Relaxed surfaces of Ga2O3 (R-3c)

Miller indices refer to the conventional cell with roughly a = 5.0 Å, c = 13.5 Å. A slab's termination, or an adsorbate's site, needn't be the most stable one. Unless it was free, the lattice is the bulk crystal's, which may come from another functional.

A (21-34) slab (28 Ga and 42 O atoms), relaxed in r2SCAN:
70
Lattice="5.3253 0 0 -0.6596 12.3351 0 0 0 23.9526" pbc="T T F"
O 4.026 8.801 6.548
O 3.597 11.939 6.452
O 2.526 6.114 7.272
Ga 3.755 10.381 7.298
O 5.001 5.76 7.54
Ga 3.883 7.286 7.469
Ga 4.494 0.98 7.613
Ga 3.593 4.493 7.8
O 1.847 3.78 7.851
O 4.514 2.821 8.057
O 0.94 0.872 8.234
Ga 1.22 5.514 8.513
O -0.327 10.383 8.802
O 3.49 0.157 8.932
O 2.215 9.947 8.927
Ga 1.058 2.614 9.022
Ga 1.097 11.725 9.003
O 4.206 7.938 9.296
Ga 0.735 8.755 9.341
O 3.275 5.033 9.716
O 1.506 7.092 9.675
O 0.489 4.305 10.095
Ga 3.618 9.709 10.256
O 2.485 2.302 10.385
Ga 3.975 3.514 10.538
Ga 3.304 6.731 10.559
Ga 3.702 0.648 10.69
O 5.136 1.893 10.661
O 1.133 12.082 10.866
O 0.25 9.227 11.148
O 3.795 11.306 11.328
O 2.846 8.492 11.555
Ga 1.318 1.551 11.813
O 4.843 6.413 11.827
Ga 0.743 4.796 11.884
O 2.156 6.047 12.126
Ga 0.93 7.664 12.069
Ga 0.355 10.909 12.139
O 4.153 3.968 12.397
O 3.203 1.154 12.624
O 1.423 3.233 12.805
O 0.54 0.378 13.087
O 1.862 10.567 13.292
Ga 3.297 11.812 13.262
Ga 3.694 5.729 13.393
Ga 3.024 8.946 13.414
O 4.513 10.158 13.568
Ga 3.381 2.751 13.697
O 1.184 8.155 13.857
O 3.723 7.427 14.237
O 0.167 5.368 14.278
Ga 0.938 3.704 14.611
O 2.792 4.522 14.656
Ga 0.615 9.846 14.931
Ga 0.577 0.735 14.95
O 4.783 2.513 15.026
O 3.508 12.303 15.02
O 2 2.077 15.151
Ga 0.453 6.946 15.44
O 0.733 11.588 15.718
O 2.484 9.639 15.895
O -0.174 8.68 16.102
Ga 3.406 7.967 16.152
Ga 2.504 11.48 16.339
O 1.998 6.7 16.413
Ga 3.115 5.174 16.484
Ga 3.244 2.079 16.655
O 4.472 6.346 16.68
O 2.972 3.659 17.405
O 3.401 0.521 17.501

A (11-23) slab (20 Ga and 30 O atoms), relaxed in r2SCAN:
50
Lattice="5.3253 0 0 2.3328 8.3124 0 0 0 24.542" pbc="T T F"
Ga 6.395 5.812 7.64
O 4.615 6.05 7.598
O 3.036 0.635 7.673
O 3.759 3.08 7.732
O 0.618 1.178 7.77
Ga 2.029 2.352 7.926
O 6.453 4.066 8.016
O 2.192 7.05 8.127
Ga 3.964 7.827 8.089
Ga 4.401 1.473 8.692
Ga 4.364 4.444 8.789
O 2.327 2.349 9.841
O 3.115 5.192 9.999
O 3.88 7.744 10.018
O 5.095 3.204 10.112
O 5.876 5.74 10.138
Ga 2.008 6.998 10.089
O 4.206 0.393 10.28
Ga 1.589 4.021 10.296
Ga 2.379 0.88 11.014
Ga 4.398 6.232 11.279
Ga 4.897 3.047 11.981
O 2.463 6.816 12.015
O 0.825 1.414 12.142
O 1.455 3.941 12.206
O 5.189 7.645 12.336
O 3.486 1.859 12.4
O 4.181 4.77 12.527
Ga 4.74 0.226 12.561
Ga 2.246 5.354 13.263
Ga 1.933 2.394 13.528
Ga 5.056 7.565 14.246
O 5.431 2.88 14.262
O 4.542 0.07 14.43
O 6.094 5.846 14.404
O 2.765 3.842 14.524
Ga 4.637 4.588 14.453
O 3.53 6.394 14.543
O 1.984 0.924 14.701
Ga 2.281 7.142 15.753
Ga 5.236 1.8 15.85
O 4.452 4.536 16.415
Ga 2.681 3.759 16.453
O 5.517 7.52 16.526
Ga 2.283 0.921 16.616
O 0.552 0.194 16.81
O 3.694 2.095 16.772
O 1.276 2.638 16.869
O 2.029 5.536 16.944
Ga 5.575 5.774 16.902

A (13-41) slab (36 Ga and 54 O atoms), relaxed in r2SCAN:
90
Lattice="8.8346 0 0 2.2013 9.1511 0 0 0 25.0565" pbc="T T F"
O 2.293 0.165 7.016
O 4.422 3.873 7.129
O 0.985 3.354 7.381
Ga 1.262 1.523 7.664
O 6.365 7.739 7.685
Ga 2.773 3.867 7.771
Ga 4.475 7.456 8.047
Ga 3.766 0.435 8.235
O 7.096 2.82 8.155
O 8.817 5.814 8.365
O 2.682 7.435 8.398
Ga 5.587 3.891 8.568
O 2.787 2.123 8.691
O 8.877 0.943 8.848
Ga 8.575 3.889 8.866
O 5.075 5.877 8.945
Ga 7.107 6.508 8.857
Ga 7.059 1.124 9.147
O 5.225 0.87 9.226
O 2.497 4.828 9.357
Ga 10.226 6.451 9.44
O 4.774 8.708 9.621
O 7.079 4.723 9.767
Ga 2.82 8.689 10.012
O 9.677 8.325 10.057
O 4.6 3.488 10.155
Ga 2.605 2.96 10.43
O 9.542 3.194 10.552
Ga 4.052 5.432 10.561
O 7.083 7.304 10.568
O 7.04 1.929 10.82
O 3.006 6.975 10.995
Ga 5.943 8.738 11.096
Ga 5.235 2.051 11.222
O 9.237 5.953 11.182
O 3.282 1.506 11.446
Ga 7.206 5.459 11.504
Ga 8.736 7.848 11.638
O 0.668 0.451 11.771
O 2.874 4.299 11.921
Ga 8.49 2.079 11.951
O 5.342 5.507 11.981
O 5.365 0.198 12.068
Ga 9.852 4.548 12.288
O 7.91 3.976 12.479
O 4.93 8.224 12.578
Ga 2.988 7.652 12.769
O 5.273 2.851 12.989
Ga 2.148 0.97 13.105
O 7.498 6.693 13.076
O 9.966 7.901 13.135
O 1.136 2.598 13.286
Ga 4.104 4.351 13.419
O 7.356 1.543 13.611
Ga 5.634 6.741 13.553
Ga 5.404 0.998 13.834
O 3.602 6.247 13.875
Ga 6.897 3.462 13.96
O 9.833 5.225 14.061
O 3.598 1.12 14.237
O 5.756 4.895 14.488
Ga 8.788 6.768 14.495
O 3.298 9.006 14.504
Ga 8.033 0.089 14.626
O 8.24 8.712 14.901
Ga 1.186 3.511 15.045
O 3.163 3.875 15
O 5.761 7.477 15.289
O 8.066 3.492 15.436
Ga 2.614 5.749 15.617
O 10.343 7.372 15.7
O 5.413 2.179 15.831
Ga 3.58 1.925 15.909
O 7.765 6.323 16.111
O 1.761 2.106 16.209
Ga 5.733 5.692 16.2
Ga 4.265 8.311 16.191
O 7.851 0.926 16.365
Ga 7.252 8.309 16.489
O 1.323 4.765 16.659
O 4.023 6.386 16.691
Ga 6.873 2.614 16.822
O 3.542 0.229 16.902
Ga 8.365 4.744 17.01
Ga 10.067 8.333 17.286
Ga 0.541 1.526 17.392
O 6.475 4.461 17.372
O 3.02 8.846 17.675
O 8.418 8.327 17.928
O 8.345 2.883 18.04

A (21-37) slab (36 Ga and 54 O atoms), relaxed in r2SCAN:
90
Lattice="8.8346 0 0 1.0086 8.7769 0 0 0 25.0998" pbc="T T F"
O 8.778 5.044 6.883
O 6.522 6.892 7.057
O 5.136 4.7 7.165
Ga 7.06 4.899 7.317
O 6.975 2.925 7.356
Ga 4.796 6.459 7.407
Ga 5.109 2.765 7.803
O 5.212 0.898 8.023
O 3.231 3.024 8.17
Ga 7.29 8.15 8.195
O 0.874 0.824 8.313
O 3.895 7.703 8.267
Ga 8.226 2.063 8.411
Ga 9.353 5.168 8.594
O 2.279 5.737 8.613
O 8.928 7.322 8.768
Ga 1.976 7.726 8.817
O 0.563 3.299 9.194
Ga 2.115 1.95 9.271
O 7.328 5.212 9.298
Ga 3.425 4.477 9.436
O 7.229 1.099 9.622
O 5.248 3.109 9.703
O 6.474 7.867 9.909
Ga 5.274 1.21 10.057
Ga 4.571 7.581 10.131
O 3.358 0.822 10.236
O 4.666 5.643 10.276
Ga 6.288 4.342 10.65
Ga 7.873 6.716 10.626
O 2.614 7.674 10.622
O 2.566 3.501 10.779
O 9.416 5.5 10.862
O 0.885 1.572 11.137
Ga 0.616 3.6 11.257
Ga 7.889 1.107 11.377
O 7.584 3.175 11.488
O 8.887 7.98 11.706
Ga 2.171 0.434 11.913
O 5.847 1.179 11.888
O 6.78 5.816 11.959
Ga 1.633 6.664 11.965
O 4.758 7.792 12.12
O 5.071 3.894 12.387
Ga 4.823 5.912 12.542
Ga 3.216 3.473 12.557
O 2.969 5.49 12.712
O 3.282 1.593 12.98
Ga 6.406 2.72 13.135
O 1.259 3.568 13.141
Ga 4.86 0.174 13.187
O 2.193 8.205 13.212
O 7.987 1.404 13.394
O 9.29 6.21 13.612
Ga 8.985 8.277 13.723
Ga 7.423 5.784 13.843
O 7.155 7.812 13.962
O 7.458 3.884 14.237
O 5.474 5.883 14.32
O 5.426 1.71 14.478
Ga 9.001 2.668 14.474
Ga 1.751 5.042 14.45
O 3.374 3.741 14.824
O 4.681 8.563 14.864
Ga 3.468 1.803 14.969
Ga 2.766 8.174 15.042
O 1.566 1.517 15.191
O 2.792 6.275 15.396
O 9.645 8.286 15.478
Ga 4.614 4.907 15.664
O 0.711 4.172 15.802
Ga 5.924 7.434 15.829
O 7.476 6.085 15.906
Ga 6.063 1.659 16.283
O 7.946 2.062 16.331
O 5.761 3.648 16.486
Ga 7.521 4.216 16.506
Ga 8.648 7.321 16.689
O 4.144 1.681 16.833
O 7.166 8.56 16.786
Ga 0.749 1.235 16.905
O 4.809 6.361 16.929
O 2.827 8.487 17.077
Ga 2.931 6.62 17.297
Ga 3.243 2.926 17.693
O 1.065 6.459 17.743
Ga 0.979 4.485 17.783
O 2.904 4.684 17.935
O 1.517 2.492 18.042
O 8.096 4.341 18.217
